Relaxed structures from a DFT study of Ti at the Σ7 (111) twist grain boundary in fcc Cu

They can include metastable forms and reference structures, such as a clean host or a free molecule. Learned potentials proposed many of the starting structures, and made any amorphous part.

A periodic cell (Cu272Ti), relaxed in r2SCAN with the first 42 atoms held:
273
Lattice="10.0342 5.7932 0 -10.0342 5.7932 0 0.9193 1.8469 27.0566" pbc="T T T"
Cu -2.649 2.04 0.041
Cu -4.966 2.892 0.038
Cu 1.723 2.892 0.038
Cu -0.711 3.716 0.015
Cu 5.978 3.716 0.015
Cu -7.898 6.226 0.034
Cu -1.209 6.226 0.034
Cu 5.481 6.226 0.034
Cu -5.994 7.833 0.041
Cu 0.696 7.833 0.041
Cu -1.621 8.685 0.038
Cu 2.634 9.509 0.015
Cu -0.296 1.278 0.087
Cu -3.052 4.601 0.088
Cu 3.637 4.601 0.088
Cu -5.489 5.315 0.107
Cu 1.201 5.315 0.107
Cu 7.89 5.315 0.107
Cu -3.64 7.071 0.087
Cu 3.049 7.071 0.087
Cu 0.293 10.394 0.088
Cu 1.228 2.668 24.914
Cu -2.705 5.989 24.91
Cu 3.984 5.988 24.91
Cu -4.551 7.746 24.891
Cu 2.138 7.746 24.891
Cu 8.828 7.746 24.891
Cu -2.117 8.461 24.914
Cu 4.572 8.461 24.914
Cu 0.64 11.782 24.91
Cu 3.565 3.552 24.982
Cu -0.69 4.374 24.962
Cu -5.063 5.232 24.956
Cu 1.626 5.232 24.956
Cu -6.964 6.836 24.963
Cu -0.274 6.836 24.963
Cu 6.415 6.836 24.963
Cu 0.22 9.345 24.982
Cu 6.91 9.345 24.982
Cu -4.034 10.167 24.962
Cu 2.655 10.167 24.962
Cu -1.718 11.024 24.956
Cu 2.633 1.784 2.117
Cu 0.25 2.628 2.108
Cu -2.139 3.431 2.107
Cu 4.552 3.432 2.107
Cu -4.52 4.262 2.133
Cu 2.168 4.262 2.134
Cu -6.938 5.093 2.112
Cu -0.25 5.093 2.113
Cu 6.441 5.095 2.115
Cu -9.315 5.939 2.128
Cu -2.625 5.941 2.128
Cu 4.065 5.939 2.131
Cu -5.02 6.748 2.131
Cu 1.669 6.745 2.132
Cu 8.357 6.746 2.132
Cu -0.711 7.577 2.117
Cu 5.978 7.576 2.121
Cu -3.093 8.423 2.112
Cu 3.596 8.421 2.111
Cu 1.208 9.223 2.106
Cu -1.175 10.055 2.133
Cu 1.199 1.51 4.176
Cu -1.189 2.332 4.178
Cu -3.575 3.157 4.186
Cu 3.116 3.157 4.181
Cu -5.966 3.989 4.18
Cu 0.72 3.989 4.179
Cu -1.673 4.814 4.175
Cu 5.02 4.813 4.18
Cu -4.055 5.644 4.188
Cu 2.634 5.642 4.19
Cu 9.322 5.642 4.187
Cu -6.447 6.468 4.177
Cu 0.241 6.465 4.181
Cu 6.93 6.467 4.188
Cu -2.142 7.303 4.181
Cu 4.545 7.302 4.186
Cu -4.53 8.127 4.179
Cu 2.159 8.122 4.178
Cu -0.228 8.947 4.181
Cu -2.621 9.784 4.183
Cu 1.675 10.604 4.172
Cu -0.237 1.225 6.237
Cu 1.675 2.879 6.237
Cu -0.721 3.711 6.236
Cu -3.104 4.534 6.247
Cu 3.588 4.531 6.248
Cu -5.489 5.362 6.239
Cu 1.198 5.357 6.245
Cu -7.881 6.188 6.226
Cu -1.192 6.187 6.241
Cu 5.498 6.188 6.249
Cu -3.573 7.021 6.241
Cu 3.11 7.015 6.249
Cu -5.965 7.844 6.239
Cu 0.721 7.836 6.243
Cu 7.409 7.843 6.249
Cu -1.666 8.672 6.246
Cu -4.056 9.502 6.246
Cu 2.631 9.496 6.236
Cu 0.243 10.322 6.237
Cu 7.889 5.362 6.252
Cu 5.021 8.672 6.251
Cu 0.222 2.615 8.283
Cu -2.158 3.427 8.316
Cu 4.542 3.423 8.313
Cu 2.151 4.244 8.309
Cu -4.539 4.251 8.312
Cu -6.921 5.078 8.284
Cu -0.237 5.084 8.308
Cu 6.457 5.082 8.314
Cu -2.622 5.909 8.305
Cu 4.063 5.905 8.309
Cu -4.994 6.74 8.291
Cu 1.678 6.727 8.311
Cu 8.367 6.739 8.315
Cu -7.402 7.562 8.285
Cu -0.716 7.557 8.308
Cu 5.974 7.559 8.316
Cu -3.103 8.397 8.312
Cu 3.58 8.392 8.311
Cu 1.191 9.202 8.296
Cu -1.189 10.041 8.309
Cu 0.716 11.697 8.279
Cu 1.156 1.522 10.281
Cu -6.399 6.461 10.306
Cu 1.676 10.569 10.305
Cu -1.205 2.326 10.392
Cu -3.592 3.131 10.387
Cu 3.099 3.121 10.383
Cu 0.713 3.979 10.375
Cu -1.663 4.803 10.367
Cu 5.027 4.801 10.367
Cu -4.052 5.611 10.369
Cu 2.634 5.603 10.367
Cu 0.256 6.456 10.38
Cu 6.949 6.456 10.385
Cu -2.16 7.288 10.366
Cu 4.528 7.288 10.367
Cu -4.539 8.12 10.391
Cu 2.147 8.106 10.383
Cu -0.246 8.918 10.383
Cu -2.62 9.77 10.378
Cu 4.062 9.769 10.376
Cu -0.708 11.404 10.362
Cu -7.882 6.246 12.169
Cu -3.054 4.481 12.415
Cu 3.644 4.467 12.417
Cu -1.192 6.232 12.394
Cu 5.502 6.233 12.392
Cu -3.63 6.946 12.418
Cu 3.064 6.943 12.41
Cu 9.778 6.934 12.418
Cu 0.326 10.279 12.416
Cu 1.617 2.847 12.457
Cu -0.692 3.713 12.46
Cu -5.507 5.343 12.477
Cu 1.221 5.319 12.463
Cu 7.912 5.326 12.465
Cu -5.991 7.819 12.496
Cu 0.718 7.829 12.48
Cu 7.415 7.838 12.483
Cu -1.713 8.662 12.462
Cu 4.972 8.661 12.459
Cu -4.034 9.502 12.45
Cu 2.655 9.511 12.459
Ti 2.129 11.486 14.489
Cu 2.628 2.466 14.616
Cu -1.764 3.277 14.595
Cu 0.686 4.078 14.578
Cu -3.645 4.972 14.646
Cu 3.041 4.995 14.636
Cu -5.449 6.613 14.615
Cu 1.172 6.552 14.597
Cu 7.879 6.576 14.591
Cu -3.046 7.448 14.646
Cu 3.621 7.441 14.644
Cu -0.704 8.19 14.605
Cu 5.995 8.169 14.601
Cu 1.611 8.995 14.599
Cu -5.091 9.061 14.588
Cu 4.091 9.846 14.587
Cu -2.683 9.867 14.574
Cu -0.352 10.715 14.644
Cu 0.217 1.674 14.662
Cu -1.226 5.685 14.678
Cu 5.461 5.686 14.673
Cu -0.27 3.012 16.686
Cu 2.119 3.819 16.679
Cu -2.181 4.634 16.705
Cu 4.5 4.636 16.697
Cu -6.453 5.467 16.671
Cu 0.23 5.471 16.688
Cu 6.923 5.464 16.678
Cu -4.07 6.309 16.702
Cu 2.608 6.317 16.69
Cu 9.303 6.307 16.684
Cu -8.376 7.129 16.685
Cu -1.688 7.119 16.703
Cu 5.004 7.124 16.697
Cu 0.691 7.945 16.689
Cu 7.39 7.947 16.681
Cu -5.996 7.95 16.679
Cu -3.617 8.793 16.672
Cu 3.076 8.799 16.67
Cu -1.228 9.591 16.679
Cu 5.478 9.597 16.678
Cu 1.16 10.428 16.683
Cu 5.95 4.37 18.745
Cu 1.657 5.2 18.75
Cu -6.949 6.849 18.746
Cu 6.433 6.847 18.748
Cu -4.563 7.684 18.746
Cu 2.13 7.686 18.747
Cu 8.821 7.681 18.745
Cu -2.177 8.508 18.748
Cu 4.517 8.51 18.744
Cu 2.608 10.166 18.744
Cu -1.688 10.988 18.744
Cu 0.698 11.816 18.747
Cu 1.171 2.721 18.754
Cu -3.129 3.535 18.755
Cu 3.557 3.539 18.75
Cu -0.735 4.371 18.755
Cu -5.028 5.196 18.756
Cu -2.648 6.021 18.761
Cu 4.041 6.027 18.752
Cu -0.259 6.851 18.756
Cu 0.211 9.327 18.759
Cu -1.695 3.263 20.815
Cu 0.7 4.1 20.818
Cu -3.601 4.918 20.825
Cu 3.087 4.921 20.816
Cu -1.216 5.744 20.818
Cu 5.473 5.744 20.812
Cu -5.521 6.579 20.81
Cu 1.17 6.58 20.813
Cu 7.859 6.579 20.809
Cu -3.129 7.404 20.808
Cu 3.561 7.404 20.808
Cu 10.252 7.403 20.805
Cu -7.432 8.232 20.814
Cu -0.746 8.231 20.823
Cu 5.946 8.23 20.815
Cu -5.039 9.058 20.814
Cu 1.65 9.059 20.813
Cu -2.647 9.891 20.81
Cu 4.043 9.891 20.809
Cu -0.258 10.714 20.814
Cu 2.128 11.538 20.812
Cu -0.246 2.998 22.863
Cu 2.137 3.829 22.889
Cu -2.162 4.631 22.89
Cu 4.527 4.633 22.886
Cu 0.217 5.479 22.881
Cu 6.906 5.478 22.877
Cu -4.093 6.307 22.865
Cu 2.598 6.307 22.866
Cu -8.385 7.115 22.868
Cu -1.697 7.114 22.872
Cu 4.993 7.115 22.869
Cu -6.01 7.96 22.882
Cu 0.681 7.961 22.882
Cu 7.37 7.959 22.884
Cu -3.591 8.792 22.864
Cu 3.099 8.793 22.863
Cu -1.209 9.623 22.888
Cu 5.479 9.621 22.889
Cu 1.181 10.426 22.886
Cu 3.561 11.271 22.878
Cu -0.746 12.1 22.864

A periodic cell (Cu272Ti), relaxed in r2SCAN with the first 42 atoms held:
273
Lattice="10.0342 5.7932 0 -10.0342 5.7932 0 0.9193 1.8469 27.0566" pbc="T T T"
Cu -2.649 2.04 0.041
Cu -4.966 2.892 0.038
Cu 1.723 2.892 0.038
Cu -0.711 3.716 0.015
Cu 5.978 3.716 0.015
Cu -7.898 6.226 0.034
Cu -1.209 6.226 0.034
Cu 5.481 6.226 0.034
Cu -5.994 7.833 0.041
Cu 0.696 7.833 0.041
Cu -1.621 8.685 0.038
Cu 2.634 9.509 0.015
Cu -0.296 1.278 0.087
Cu -3.052 4.601 0.088
Cu 3.637 4.601 0.088
Cu -5.489 5.315 0.107
Cu 1.201 5.315 0.107
Cu 7.89 5.315 0.107
Cu -3.64 7.071 0.087
Cu 3.049 7.071 0.087
Cu 0.293 10.394 0.088
Cu 1.228 2.668 24.914
Cu -2.705 5.989 24.91
Cu 3.984 5.988 24.91
Cu -4.551 7.746 24.891
Cu 2.138 7.746 24.891
Cu 8.828 7.746 24.891
Cu -2.117 8.461 24.914
Cu 4.572 8.461 24.914
Cu 0.64 11.782 24.91
Cu 3.565 3.552 24.982
Cu -0.69 4.374 24.962
Cu -5.063 5.232 24.956
Cu 1.626 5.232 24.956
Cu -6.964 6.836 24.963
Cu -0.274 6.836 24.963
Cu 6.415 6.836 24.963
Cu 0.22 9.345 24.982
Cu 6.91 9.345 24.982
Cu -4.034 10.167 24.962
Cu 2.655 10.167 24.962
Cu -1.718 11.024 24.956
Cu 2.634 1.783 2.119
Cu 0.249 2.632 2.107
Cu -2.138 3.432 2.108
Cu 4.552 3.432 2.107
Cu -4.52 4.263 2.131
Cu 2.168 4.259 2.129
Cu -6.94 5.095 2.111
Cu -0.246 5.096 2.111
Cu 6.442 5.094 2.116
Cu -9.316 5.939 2.129
Cu -2.625 5.942 2.129
Cu 4.066 5.939 2.129
Cu -5.02 6.748 2.131
Cu 1.67 6.748 2.132
Cu 8.357 6.748 2.132
Cu -0.71 7.578 2.119
Cu 5.978 7.577 2.118
Cu -3.093 8.424 2.112
Cu 3.597 8.422 2.108
Cu 1.207 9.226 2.107
Cu -1.177 10.055 2.135
Cu 1.194 1.516 4.172
Cu -1.187 2.335 4.181
Cu -3.573 3.157 4.18
Cu 3.117 3.155 4.183
Cu -5.967 3.991 4.174
Cu 0.723 3.992 4.183
Cu -1.663 4.818 4.168
Cu 5.021 4.812 4.18
Cu -4.054 5.645 4.185
Cu 2.634 5.636 4.178
Cu 9.322 5.644 4.19
Cu -6.448 6.469 4.18
Cu 0.244 6.469 4.184
Cu 6.931 6.468 4.186
Cu -2.142 7.306 4.183
Cu 4.546 7.302 4.179
Cu -4.529 8.127 4.18
Cu 2.159 8.127 4.176
Cu -0.227 8.951 4.185
Cu -2.622 9.784 4.187
Cu 1.674 10.608 4.176
Cu -0.238 1.229 6.246
Cu 1.675 2.879 6.243
Cu -0.712 3.712 6.243
Cu -3.085 4.538 6.223
Cu 3.589 4.527 6.245
Cu -5.487 5.364 6.235
Cu 1.203 5.362 6.247
Cu -7.891 6.202 6.221
Cu -1.185 6.195 6.242
Cu 5.497 6.188 6.246
Cu -3.575 7.019 6.247
Cu 3.107 7.004 6.224
Cu -5.965 7.84 6.247
Cu 0.727 7.847 6.249
Cu 7.408 7.846 6.249
Cu -1.664 8.676 6.25
Cu 5.023 8.672 6.234
Cu -4.056 9.499 6.248
Cu 2.631 9.502 6.234
Cu 0.244 10.329 6.248
Cu 7.887 5.364 6.252
Cu 0.237 2.606 8.307
Cu -2.14 3.428 8.308
Cu 4.541 3.419 8.314
Cu 2.153 4.247 8.309
Cu -4.514 4.256 8.275
Cu -6.937 5.101 8.273
Cu -0.229 5.086 8.307
Cu 6.455 5.084 8.311
Cu -2.614 5.913 8.299
Cu 4.063 5.898 8.3
Cu -5.012 6.732 8.316
Cu 1.678 6.732 8.31
Cu 8.364 6.741 8.315
Cu -7.407 7.569 8.305
Cu -0.707 7.566 8.311
Cu 5.972 7.567 8.316
Cu -3.105 8.394 8.311
Cu 3.578 8.373 8.275
Cu 1.204 9.22 8.318
Cu -1.189 10.045 8.313
Cu 0.713 11.71 8.3
Cu 1.192 1.504 10.359
Cu -1.176 2.318 10.389
Cu -3.554 3.108 10.387
Cu 3.099 3.156 10.385
Cu 0.719 3.977 10.378
Cu -1.66 4.797 10.363
Cu 5.032 4.779 10.364
Cu -4.018 5.632 10.364
Cu 2.625 5.616 10.366
Cu 0.239 6.445 10.381
Cu -6.429 6.503 10.379
Cu 6.941 6.454 10.383
Cu 4.526 7.248 10.364
Cu -2.139 7.307 10.361
Cu -4.535 8.117 10.39
Cu 2.112 8.102 10.393
Cu -0.242 8.934 10.388
Cu -2.625 9.771 10.381
Ti 4.065 9.771 10.385
Cu 1.65 10.623 10.364
Cu -0.734 11.417 10.368
Cu -3.052 4.481 12.413
Cu 3.647 4.484 12.415
Cu -7.874 6.23 12.384
Cu -1.194 6.235 12.389
Cu 5.505 6.225 12.39
Cu -3.621 6.958 12.411
Cu 3.066 6.954 12.412
Cu 9.755 6.95 12.411
Cu 0.293 10.275 12.418
Cu 1.628 2.867 12.463
Cu -0.691 3.718 12.459
Cu -5.464 5.347 12.511
Cu 1.217 5.333 12.468
Cu 7.909 5.329 12.471
Cu -5.969 7.844 12.492
Cu 0.711 7.84 12.492
Cu 7.408 7.837 12.491
Cu 4.978 8.642 12.507
Cu -1.72 8.662 12.465
Cu -4.033 9.513 12.461
Cu 2.637 9.508 12.505
Cu 0.274 1.644 14.646
Cu 2.633 2.4 14.606
Cu -1.741 3.254 14.597
Cu 0.691 4.077 14.573
Cu -3.659 4.963 14.645
Cu 3.029 4.968 14.636
Cu -5.501 6.6 14.628
Cu 1.182 6.583 14.599
Cu 7.879 6.583 14.598
Cu -3.082 7.438 14.648
Cu -0.717 8.187 14.607
Cu 5.989 8.185 14.642
Cu 1.586 9.044 14.633
Cu -5.089 9.057 14.597
Cu -2.654 9.872 14.58
Cu 4.037 9.871 14.594
Cu -0.311 10.753 14.642
Cu -1.233 5.676 14.667
Cu 5.46 5.688 14.672
Cu 3.612 7.44 14.656
Cu 2.116 11.472 14.671
Cu -0.267 2.998 16.671
Cu 2.122 3.806 16.667
Cu -2.186 4.63 16.699
Cu 4.502 4.634 16.695
Cu -6.46 5.465 16.685
Cu 0.228 5.463 16.676
Cu 6.92 5.466 16.681
Cu -4.081 6.307 16.697
Cu 2.605 6.308 16.692
Cu 9.299 6.308 16.688
Cu -8.375 7.12 16.697
Cu -1.69 7.117 16.694
Cu 5 7.119 16.705
Cu 0.689 7.94 16.697
Cu 7.393 7.945 16.696
Cu -5.997 7.955 16.694
Cu -3.615 8.793 16.675
Cu 3.075 8.792 16.684
Cu -1.224 9.596 16.672
Cu 5.466 9.598 16.68
Cu 1.158 10.427 16.705
Cu 1.172 2.715 18.743
Cu -0.737 4.367 18.747
Cu 5.952 4.368 18.749
Cu 1.653 5.193 18.745
Cu -4.561 7.681 18.748
Cu -2.175 8.507 18.745
Cu -1.689 10.987 18.747
Cu -3.131 3.535 18.755
Cu 3.557 3.539 18.754
Cu -5.035 5.194 18.751
Cu -2.649 6.02 18.754
Cu 4.039 6.021 18.754
Cu -6.948 6.847 18.754
Cu -0.262 6.844 18.755
Cu 6.431 6.847 18.753
Cu 2.128 7.68 18.75
Cu 8.822 7.68 18.751
Cu 4.516 8.506 18.752
Cu 0.213 9.328 18.754
Cu 2.607 10.161 18.754
Cu 0.695 11.816 18.754
Cu -1.695 3.262 20.814
Cu 0.698 4.095 20.812
Cu -3.603 4.918 20.819
Cu 3.084 4.92 20.818
Cu -1.218 5.741 20.816
Cu 5.472 5.743 20.814
Cu -5.52 6.577 20.813
Cu 1.168 6.576 20.811
Cu 7.858 6.577 20.811
Cu -3.13 7.402 20.807
Cu 3.56 7.402 20.809
Cu 10.252 7.403 20.808
Cu -7.433 8.231 20.816
Cu -0.744 8.23 20.816
Cu 5.946 8.23 20.819
Cu -5.041 9.055 20.814
Cu 1.648 9.055 20.817
Cu -2.646 9.889 20.812
Cu 4.043 9.889 20.814
Cu -0.259 10.712 20.818
Cu 2.126 11.536 20.816
Cu -0.247 2.998 22.863
Cu 2.135 3.828 22.89
Cu -2.164 4.63 22.888
Cu 4.525 4.631 22.886
Cu 0.217 5.477 22.878
Cu 6.906 5.477 22.878
Cu -4.092 6.306 22.866
Cu 2.597 6.306 22.866
Cu -8.385 7.115 22.87
Cu -1.697 7.115 22.868
Cu 4.993 7.114 22.87
Cu -6.01 7.959 22.883
Cu 0.68 7.959 22.883
Cu 7.37 7.959 22.883
Cu -3.592 8.791 22.864
Cu 3.098 8.791 22.864
Cu -1.209 9.621 22.89
Cu 5.48 9.622 22.89
Cu 1.181 10.424 22.889
Cu 3.561 11.27 22.878
Cu -0.747 12.1 22.864

A periodic cell (Cu272Ti), relaxed in r2SCAN with the first 42 atoms held:
273
Lattice="10.0342 5.7932 0 -10.0342 5.7932 0 0.9193 1.8469 27.0566" pbc="T T T"
Cu -2.649 2.04 0.041
Cu -4.966 2.892 0.038
Cu 1.723 2.892 0.038
Cu -0.711 3.716 0.015
Cu 5.978 3.716 0.015
Cu -7.898 6.226 0.034
Cu -1.209 6.226 0.034
Cu 5.481 6.226 0.034
Cu -5.994 7.833 0.041
Cu 0.696 7.833 0.041
Cu -1.621 8.685 0.038
Cu 2.634 9.509 0.015
Cu -0.296 1.278 0.087
Cu -3.052 4.601 0.088
Cu 3.637 4.601 0.088
Cu -5.489 5.315 0.107
Cu 1.201 5.315 0.107
Cu 7.89 5.315 0.107
Cu -3.64 7.071 0.087
Cu 3.049 7.071 0.087
Cu 0.293 10.394 0.088
Cu 1.228 2.668 24.914
Cu -2.705 5.989 24.91
Cu 3.984 5.988 24.91
Cu -4.551 7.746 24.891
Cu 2.138 7.746 24.891
Cu 8.828 7.746 24.891
Cu -2.117 8.461 24.914
Cu 4.572 8.461 24.914
Cu 0.64 11.782 24.91
Cu 3.565 3.552 24.982
Cu -0.69 4.374 24.962
Cu -5.063 5.232 24.956
Cu 1.626 5.232 24.956
Cu -6.964 6.836 24.963
Cu -0.274 6.836 24.963
Cu 6.415 6.836 24.963
Cu 0.22 9.345 24.982
Cu 6.91 9.345 24.982
Cu -4.034 10.167 24.962
Cu 2.655 10.167 24.962
Cu -1.718 11.024 24.956
Cu 2.634 1.784 2.119
Cu 0.252 2.628 2.108
Cu -2.139 3.433 2.105
Cu 4.552 3.433 2.107
Cu -4.52 4.264 2.134
Cu 2.17 4.264 2.134
Cu -6.939 5.095 2.113
Cu -0.248 5.096 2.112
Cu 6.44 5.095 2.115
Cu -9.316 5.94 2.129
Cu -2.626 5.941 2.129
Cu 4.065 5.94 2.13
Cu -5.021 6.749 2.133
Cu 1.669 6.747 2.132
Cu 8.358 6.748 2.133
Cu -0.711 7.578 2.118
Cu 5.978 7.578 2.118
Cu -3.093 8.423 2.11
Cu 3.596 8.423 2.109
Cu 1.207 9.226 2.106
Cu -1.176 10.056 2.134
Cu 1.201 1.51 4.181
Cu -1.187 2.337 4.174
Cu -3.573 3.158 4.182
Cu 3.117 3.158 4.182
Cu -5.967 3.992 4.179
Cu 0.722 3.989 4.176
Cu -1.667 4.816 4.173
Cu 5.021 4.814 4.18
Cu -4.055 5.647 4.189
Cu 2.636 5.644 4.188
Cu 9.322 5.644 4.188
Cu -6.448 6.469 4.183
Cu 0.242 6.47 4.183
Cu 6.931 6.469 4.183
Cu -2.144 7.305 4.181
Cu 4.545 7.305 4.181
Cu -4.53 8.129 4.18
Cu 2.159 8.128 4.177
Cu -0.228 8.951 4.182
Cu -2.623 9.784 4.183
Cu 1.674 10.608 4.176
Cu -0.239 1.231 6.234
Cu 1.678 2.879 6.242
Cu -0.713 3.712 6.241
Cu -3.096 4.538 6.235
Cu 3.589 4.534 6.246
Cu -5.489 5.365 6.245
Cu 1.199 5.358 6.237
Cu 7.888 5.364 6.248
Cu -7.88 6.192 6.239
Cu -1.19 6.192 6.242
Cu 5.498 6.192 6.243
Cu -3.578 7.024 6.246
Cu 3.111 7.021 6.242
Cu -5.966 7.845 6.246
Cu 0.723 7.846 6.243
Cu 7.411 7.846 6.245
Cu -1.667 8.675 6.245
Cu 5.022 8.675 6.242
Cu -4.058 9.504 6.247
Cu 2.632 9.504 6.238
Cu 0.242 10.328 6.243
Cu 0.236 2.605 8.3
Cu -2.149 3.432 8.306
Cu 4.541 3.426 8.312
Cu 2.154 4.245 8.303
Cu -4.524 4.256 8.291
Cu -6.921 5.087 8.3
Cu -0.23 5.087 8.304
Cu 6.454 5.088 8.309
Cu -2.622 5.916 8.3
Cu 4.063 5.912 8.304
Cu -5.009 6.739 8.313
Cu 1.675 6.728 8.292
Cu 8.365 6.743 8.308
Cu -7.4 7.559 8.309
Cu -0.709 7.567 8.31
Cu 5.974 7.566 8.309
Cu -3.105 8.402 8.308
Cu 3.583 8.397 8.299
Cu 1.195 9.222 8.303
Cu -1.19 10.046 8.311
Cu 0.713 11.713 8.284
Cu 1.179 1.507 10.348
Cu 1.673 10.609 10.342
Cu -1.199 2.334 10.379
Cu -3.577 3.139 10.374
Cu 3.103 3.125 10.381
Cu 0.718 3.978 10.369
Cu -1.657 4.811 10.356
Cu 5.026 4.809 10.361
Cu -4.046 5.619 10.362
Cu 2.63 5.601 10.351
Cu -6.431 6.45 10.388
Cu 0.257 6.458 10.377
Cu 6.945 6.466 10.376
Cu -2.154 7.3 10.353
Cu 4.528 7.301 10.363
Cu -4.543 8.122 10.381
Cu 2.143 8.103 10.36
Cu -0.234 8.928 10.39
Cu -2.624 9.777 10.375
Cu 4.08 9.777 10.354
Cu -0.717 11.419 10.355
Cu -3.037 4.483 12.413
Cu 3.649 4.451 12.411
Cu -1.211 6.229 12.382
Cu 5.495 6.233 12.386
Cu -7.891 6.284 12.382
Cu 3.07 6.899 12.39
Cu -3.599 6.983 12.396
Cu 9.756 6.967 12.402
Cu 0.26 10.313 12.405
Cu 1.628 2.903 12.453
Cu -0.689 3.724 12.452
Cu -5.423 5.341 12.478
Cu 1.203 5.342 12.462
Cu 7.88 5.348 12.462
Cu -5.959 7.828 12.481
Cu 0.693 7.832 12.498
Cu 7.43 7.837 12.481
Cu -1.71 8.678 12.46
Cu 5.024 8.654 12.458
Cu -4.032 9.514 12.453
Ti 2.657 9.502 12.506
Cu 0.281 1.637 14.642
Cu 2.636 2.395 14.593
Cu -1.735 3.248 14.591
Cu 0.696 4.074 14.571
Cu -3.642 4.957 14.647
Cu 3.033 4.972 14.63
Cu -5.497 6.585 14.6
Cu 1.178 6.579 14.603
Cu 7.878 6.58 14.595
Cu -3.08 7.435 14.645
Cu 3.593 7.472 14.619
Cu -0.728 8.182 14.611
Cu 5.984 8.185 14.612
Cu -5.086 9.052 14.589
Cu -2.653 9.874 14.572
Cu 4.076 9.881 14.628
Cu -0.307 10.757 14.643
Cu -1.226 5.674 14.663
Cu 5.454 5.686 14.667
Cu 1.559 9.036 14.678
Cu 2.136 11.448 14.656
Cu -0.266 2.994 16.669
Cu 2.124 3.805 16.661
Cu -2.181 4.627 16.697
Cu 4.501 4.635 16.691
Cu -6.458 5.468 16.694
Cu 0.23 5.458 16.678
Cu 6.919 5.464 16.673
Cu -4.083 6.303 16.691
Cu 2.61 6.31 16.685
Cu 9.299 6.309 16.688
Cu -8.372 7.12 16.691
Cu -1.692 7.111 16.696
Cu 4.998 7.119 16.691
Cu -5.995 7.949 16.677
Cu 0.678 7.929 16.722
Cu 7.386 7.944 16.684
Cu -3.615 8.792 16.67
Cu 3.078 8.791 16.691
Cu -1.223 9.595 16.669
Cu 5.483 9.595 16.699
Cu 1.157 10.434 16.716
Cu 1.172 2.716 18.741
Cu 3.558 3.536 18.744
Cu -0.737 4.365 18.747
Cu 5.951 4.368 18.742
Cu 1.655 5.193 18.744
Cu 6.432 6.845 18.749
Cu -4.561 7.68 18.745
Cu 8.819 7.68 18.745
Cu -2.175 8.504 18.744
Cu -1.691 10.987 18.742
Cu -3.125 3.532 18.762
Cu -5.035 5.192 18.753
Cu -2.651 6.018 18.754
Cu 4.04 6.021 18.752
Cu -0.266 6.836 18.765
Cu -6.949 6.85 18.751
Cu 2.129 7.678 18.754
Cu 4.516 8.503 18.75
Cu 0.212 9.329 18.758
Cu 2.607 10.161 18.758
Cu 0.696 11.82 18.756
Cu -1.692 3.261 20.818
Cu 0.698 4.096 20.81
Cu -3.604 4.917 20.819
Cu 3.086 4.918 20.814
Cu -1.22 5.738 20.821
Cu 5.473 5.742 20.812
Cu -5.521 6.577 20.811
Cu 1.17 6.576 20.813
Cu 7.861 6.576 20.811
Cu -3.129 7.402 20.808
Cu 3.562 7.402 20.81
Cu 10.251 7.405 20.806
Cu -7.432 8.232 20.813
Cu -0.744 8.229 20.817
Cu 5.946 8.229 20.817
Cu -5.04 9.056 20.81
Cu 1.648 9.055 20.819
Cu -2.647 9.889 20.807
Cu 4.044 9.888 20.816
Cu -0.259 10.713 20.816
Cu 2.128 11.537 20.817
Cu -0.245 2.998 22.865
Cu 2.136 3.828 22.888
Cu -2.165 4.629 22.89
Cu 4.526 4.631 22.885
Cu 0.217 5.476 22.879
Cu 6.907 5.476 22.877
Cu -4.092 6.305 22.865
Cu 2.598 6.305 22.865
Cu -8.385 7.116 22.868
Cu -1.696 7.114 22.87
Cu 4.994 7.113 22.869
Cu -6.009 7.959 22.881
Cu 0.68 7.958 22.885
Cu 7.37 7.958 22.882
Cu -3.591 8.792 22.863
Cu 3.098 8.791 22.865
Cu -1.21 9.621 22.888
Cu 5.481 9.62 22.89
Cu 1.18 10.425 22.889
Cu 3.562 11.27 22.879
Cu -0.745 12.099 22.865
